Relaxed crystal structures

Bi4Ti3O12 (Pc), relaxed in r2SCANh:
{"group": "Pc", "cell": {"a": 16.737, "b": 5.4, "c": 5.456, "beta": 99.35}, "sites": [["Bi", "2a", 0, 0.2267, 0], ["Bi", "2a", 0.1539, 0.2718, 0.5808], ["Bi", "2a", 0.4456, 0.247, 0.7457], ["Bi", "2a", 0.711, 0.251, 0.8815], ["Ti", "2a", 0.3225, 0.2506, 0.2357], ["Ti", "2a", 0.5805, 0.2518, 0.3609], ["Ti", "2a", 0.8338, 0.2513, 0.4929], ["O", "2a", 0.0784, 0.4877, 0.8207], ["O", "2a", 0.0776, 0.0119, 0.3202], ["O", "2a", 0.2183, 0.3039, 0.1917], ["O", "2a", 0.3346, 0.0343, 0.5415], ["O", "2a", 0.358, 0.4851, 1.0064], ["O", "2a", 0.4645, 0.1874, 0.3524], ["O", "2a", 0.5654, 0.4668, 0.6685], ["O", "2a", 0.5988, 0.0224, 0.1319], ["O", "2a", 0.6975, 0.3205, 0.4709], ["O", "2a", 0.7996, 0.0256, 0.2228], ["O", "2a", 0.826, 0.4538, 0.8034], ["O", "2a", 0.9389, 0.1921, 0.5564]]}

ZnBeTe2 (P-4m2), relaxed in r2SCANh:
{"group": "P-4m2", "cell": {"a": 4.148, "c": 5.924}, "sites": [["Zn", "1a", 0, 0, 0], ["Be", "1c", 0.5, 0.5, 0.5], ["Te", "2g", 0, 0.5, 0.2707]]}

ZnBeTe2 (I-42d), relaxed in r2SCANh:
{"group": "I-42d", "cell": {"a": 5.897, "c": 11.678}, "sites": [["Zn", "4a", 0, 0, 0], ["Be", "4b", 0, 0, 0.5], ["Te", "8d", 0.2765, 0.25, 0.125]]}

Cs2Ti5O11 (C2/m), relaxed in r2SCANh:
{"group": "C2/m", "cell": {"a": 22.624, "b": 3.794, "c": 14.904, "beta": 118.6}, "sites": [["Cs", "4i", 0.0221, 0, 0.335], ["Cs", "4i", 0.0913, 0, 0.0261], ["Ti", "4i", 0.248, 0, 0.8638], ["Ti", "4i", 0.2805, 0, 0.684], ["Ti", "4i", 0.3085, 0, 0.5061], ["Ti", "4i", 0.3385, 0, 0.3298], ["Ti", "4i", 0.3652, 0, 0.1445], ["O", "4i", 0.1599, 0, 0.8597], ["O", "4i", 0.1892, 0, 0.6894], ["O", "4i", 0.2169, 0, 0.5169], ["O", "4i", 0.2448, 0, 0.346], ["O", "4i", 0.2717, 0, 0.1709], ["O", "4i", 0.3074, 0, 0.9926], ["O", "4i", 0.3188, 0, 0.8183], ["O", "4i", 0.3484, 0, 0.6457], ["O", "4i", 0.3764, 0, 0.4744], ["O", "4i", 0.4039, 0, 0.2995], ["O", "4i", 0.441, 0, 0.1469]]}

Cs2Ti5O11 (C2/m), relaxed in r2SCANh:
{"group": "C2/m", "cell": {"a": 19.558, "b": 3.79, "c": 14.962, "beta": 105.13}, "sites": [["Cs", "4i", 0.0162, 0, 0.3661], ["Cs", "4i", 0.076, 0, 0.095], ["Ti", "4i", 0.2493, 0, 0.8663], ["Ti", "4i", 0.2817, 0, 0.672], ["Ti", "4i", 0.3126, 0, 0.4839], ["Ti", "4i", 0.34, 0, 0.2949], ["Ti", "4i", 0.3723, 0, 0.1022], ["O", "4i", 0.1561, 0, 0.891], ["O", "4i", 0.1858, 0, 0.7095], ["O", "4i", 0.2147, 0, 0.5284], ["O", "4i", 0.2445, 0, 0.3497], ["O", "4i", 0.2717, 0, 0.1646], ["O", "4i", 0.3106, 0, 0.9726], ["O", "4i", 0.3217, 0, 0.7907], ["O", "4i", 0.3542, 0, 0.6096], ["O", "4i", 0.3841, 0, 0.4278], ["O", "4i", 0.4116, 0, 0.2464], ["O", "4i", 0.4512, 0, 0.078]]}

CaMoO4 (I41/a), relaxed in r2SCANh:
{"group": "I4_1/a", "origin": 2, "cell": {"a": 5.217, "c": 11.369}, "sites": [["Ca", "4a", 0, 0.25, 0.125], ["Mo", "4b", 0, 0.25, 0.625], ["O", "16f", 0.1498, 0.008, 0.7095]]}

Y3AlO6 (Cmc21), relaxed in r2SCANh:
{"group": "Cmc2_1", "cell": {"a": 8.803, "b": 11.033, "c": 5.344}, "sites": [["Y", "4a", 0, 0.1032, 0], ["Y", "8b", 0.1927, 0.394, 0.0445], ["Al", "4a", 0, 0.3056, 0.5817], ["O", "4a", 0, 0.2866, 0.2543], ["O", "4a", 0, 0.4546, 0.7074], ["O", "8b", 0.1529, 0.238, 0.7455], ["O", "8b", 0.1605, 0.0158, 0.2737]]}
